Relaxed point defects in NaErSiO4 (Pnma)

Each is one defect in a periodic cell, named by the atoms that it adds and removes. Nearby atoms may have rearranged, and its site needn't be the most stable one. Unless it was free, the lattice is the bulk crystal's, which may come from another functional.

F in place of one O atom (Er16FNa16O63Si16, charge -1), relaxed in r2SCAN:
112
Lattice="0 -6.3429 -10.2099 0 6.3429 -10.2099 11.0691 -6.3429 0" pbc="T T T"
O 9.241 -6.025 -18.862
Si 10.14 -4.762 -18.083
Na 5.51 -3.182 -17.833
Si 1.087 -1.581 -17.557
O 10.635 -7.95 -16.992
O 1.891 -0.306 -16.872
O 1.896 -2.848 -16.842
O 4.226 -4.761 -16.555
O 9.688 -4.758 -16.5
O 7.406 -6.67 -16.322
O 7.404 -2.861 -16.322
O 5.088 -1.587 -16.135
Si 6.622 -1.586 -15.606
Na 11.044 -6.309 -15.342
Er 7.921 -4.764 -15.257
Na 0.012 -3.172 -15.282
Na 11.043 -3.216 -15.344
Er 3.071 -1.587 -15.317
Si 4.352 -4.762 -14.941
O 5.892 -4.766 -14.419
O 3.613 0.31 -14.289
O 3.563 -3.49 -14.228
O 1.218 -1.503 -14.071
O 6.78 -1.581 -14.001
O 9.137 -6.034 -13.751
O 9.14 -3.496 -13.752
O 0.406 1.576 -13.617
Si 9.954 -4.766 -13.056
Na 5.532 0.013 -12.767
Er 2.43 1.579 -12.777
Er 8.622 -7.948 -12.725
Na 5.503 -6.368 -12.742
Na 5.506 -3.162 -12.741
Er 8.623 -1.582 -12.726
Er 2.41 -4.763 -12.572
Si 1.102 -1.519 -12.464
O 10.644 -7.926 -11.912
O 10.648 -1.589 -11.914
O 1.965 -2.746 -11.788
O 1.866 -0.256 -11.704
O 1.859 3.41 -11.697
O 9.771 -11.105 -11.463
O 4.352 -4.765 -11.455
O 4.285 1.578 -11.496
O 9.831 -4.765 -11.449
O 7.447 -9.216 -11.212
O 7.426 -6.678 -11.214
O 7.431 -2.849 -11.21
O 7.45 -0.313 -11.212
O 5.107 -7.971 -11.059
O 5.109 -1.561 -11.057
Si 6.632 -7.956 -10.502
Si 6.635 -1.572 -10.5
Na 0.02 -3.204 -10.256
Er 3.1 -7.917 -10.207
Na 11.067 -6.354 -10.189
Na 0.015 -6.325 -10.245
Er 7.986 -4.765 -10.181
Na 11.067 -3.175 -10.193
Er 3.102 -1.604 -10.209
Er 8.018 1.579 -10.109
F 1.562 -4.772 -10.037
Si 4.431 1.58 -9.891
Si 4.494 -4.764 -9.845
O 6.024 -4.761 -9.299
O 5.958 1.581 -9.336
O 3.629 0.313 -9.168
O 3.626 2.847 -9.17
O 3.74 -6.066 -9.142
O 3.734 -3.463 -9.147
O 1.239 -1.616 -8.954
O 1.233 4.776 -8.954
O 6.773 -7.961 -8.896
O 6.775 -1.566 -8.894
O 9.242 -9.846 -8.656
O 9.168 -6.034 -8.661
O 9.17 -3.491 -8.665
O 0.425 1.579 -8.493
Er 2.283 -4.766 -7.856
Si 9.964 -4.763 -7.947
Er 2.435 1.58 -7.66
Er 8.63 -7.976 -7.639
Na 5.507 -6.343 -7.62
Na 5.504 -3.184 -7.618
Er 8.631 -1.554 -7.639
Na 5.509 -0.004 -7.626
Si 1.089 -1.603 -7.348
O 10.636 -7.915 -6.786
O 1.89 -2.881 -6.663
O 1.898 -0.336 -6.635
O 4.166 -4.763 -6.44
O 9.827 -4.761 -6.341
O 7.43 -6.674 -6.123
O 7.429 -2.855 -6.123
O 5.088 -1.596 -5.926
Si 6.622 -1.6 -5.396
Er 7.967 -4.764 -5.098
Er 3.07 -1.598 -5.11
Na 0.011 -0.016 -5.072
Si 4.374 -4.765 -4.846
O 5.923 -4.767 -4.333
O 3.616 -3.494 -4.08
O 3.559 0.309 -4.022
O 1.219 -1.692 -3.861
O 6.779 -1.608 -3.791
O 9.164 -6.03 -3.581
O 9.167 -3.496 -3.584
O 0.431 1.576 -3.342
Si 9.954 -4.764 -2.849
Na 5.532 -3.204 -2.56
Si 1.107 -1.667 -2.254
O 1.981 -0.442 -1.591

F in place of one O atom (Er16FNa16O63Si16, atomic moments summing to 0.5 μB), loosely relaxed in r2SCAN:
112
Lattice="0 -6.3429 -10.2099 0 6.3429 -10.2099 11.0691 -6.3429 0" pbc="T T T"
O 9.23 -6.03 -18.867
Si 9.925 -4.765 -18.053
Na 5.518 -3.179 -17.856
Si 1.085 -1.586 -17.562
O 10.631 -7.942 -17
O 1.864 -0.294 -16.866
O 1.903 -2.841 -16.845
O 4.259 -4.765 -16.584
O 9.726 -4.763 -16.463
O 7.421 -6.661 -16.327
O 7.419 -2.87 -16.326
O 5.094 -1.596 -16.155
Si 6.622 -1.6 -15.611
Na 11.05 -6.347 -15.3
Na 0.01 -3.178 -15.301
Na 11.046 -3.179 -15.297
Er 3.081 -1.588 -15.325
Er 7.902 -4.765 -15.218
Si 4.377 -4.764 -14.976
O 5.901 -4.765 -14.413
O 3.581 -3.494 -14.266
O 3.625 0.313 -14.296
O 1.242 -1.553 -14.066
O 6.775 -1.598 -14.007
O 9.151 -6.031 -13.756
O 9.151 -3.499 -13.758
O 0.421 1.578 -13.616
Si 9.968 -4.765 -13.055
Na 5.527 -0.001 -12.763
Er 2.439 1.58 -12.772
Er 8.623 -7.942 -12.737
Na 5.499 -6.365 -12.738
Er 2.423 -4.763 -12.698
Na 5.501 -3.163 -12.738
Er 8.624 -1.589 -12.738
Si 1.112 -1.559 -12.46
O 10.647 -7.924 -11.925
O 10.649 -1.599 -11.925
O 1.931 -2.813 -11.757
O 1.894 -0.296 -11.721
O 1.895 3.454 -11.717
O 9.78 -11.105 -11.473
O 4.297 -4.763 -11.473
O 9.844 -4.763 -11.451
O 4.286 1.579 -11.504
O 7.442 -9.215 -11.223
O 7.434 -6.678 -11.224
O 7.435 -2.851 -11.223
O 7.442 -0.315 -11.225
O 5.107 -7.954 -11.049
O 5.108 -1.575 -11.049
Si 6.636 -7.948 -10.508
Si 6.637 -1.581 -10.507
Na 11.056 -9.506 -10.274
Er 3.097 -7.918 -10.205
Er 7.995 -4.765 -10.2
Er 3.097 -1.609 -10.207
Na 0.012 -0.004 -10.205
Er 7.98 1.577 -10.182
Na 0.013 3.165 -10.205
Si 4.482 -4.763 -9.87
Si 4.428 1.579 -9.9
F 1.236 -4.762 -9.526
O 5.96 1.579 -9.352
O 6.016 -4.763 -9.342
O 3.627 0.312 -9.177
O 3.628 2.847 -9.177
O 3.726 -6.051 -9.145
O 3.725 -3.475 -9.146
O 1.23 -1.608 -8.956
O 1.23 4.765 -8.955
O 6.793 -7.96 -8.903
O 6.795 -1.568 -8.903
O 9.23 -9.843 -8.66
O 9.172 -6.032 -8.674
O 9.174 -3.497 -8.677
O 0.432 1.578 -8.498
Si 9.972 -4.764 -7.957
Er 2.439 -4.764 -7.724
Er 2.44 1.579 -7.667
Er 8.622 -7.922 -7.629
Na 5.545 -6.348 -7.648
Na 5.543 -3.176 -7.648
Er 8.623 -1.609 -7.63
Na 5.519 -0.006 -7.646
Si 1.083 -1.599 -7.352
O 10.629 -7.926 -6.791
O 1.86 -2.893 -6.654
O 1.903 -0.344 -6.637
O 4.265 -4.764 -6.42
O 9.82 -4.764 -6.353
O 7.428 -6.679 -6.124
O 7.429 -2.851 -6.123
O 5.094 -1.59 -5.944
Si 6.623 -1.587 -5.401
Er 7.969 -4.766 -5.093
Er 3.08 -1.598 -5.117
Na 0.007 -0.011 -5.087
Si 4.417 -4.764 -4.815
O 5.95 -4.764 -4.275
O 3.626 -3.497 -4.087
O 3.58 0.309 -4.056
O 1.244 -1.636 -3.855
O 6.776 -1.588 -3.797
O 9.163 -6.033 -3.585
O 9.167 -3.495 -3.59
O 0.425 1.577 -3.375
Si 9.955 -4.764 -2.863
Na 5.528 -3.183 -2.552
Si 1.114 -1.625 -2.249
O 1.936 -0.371 -1.548
Na 11.06 -6.36 -0.064
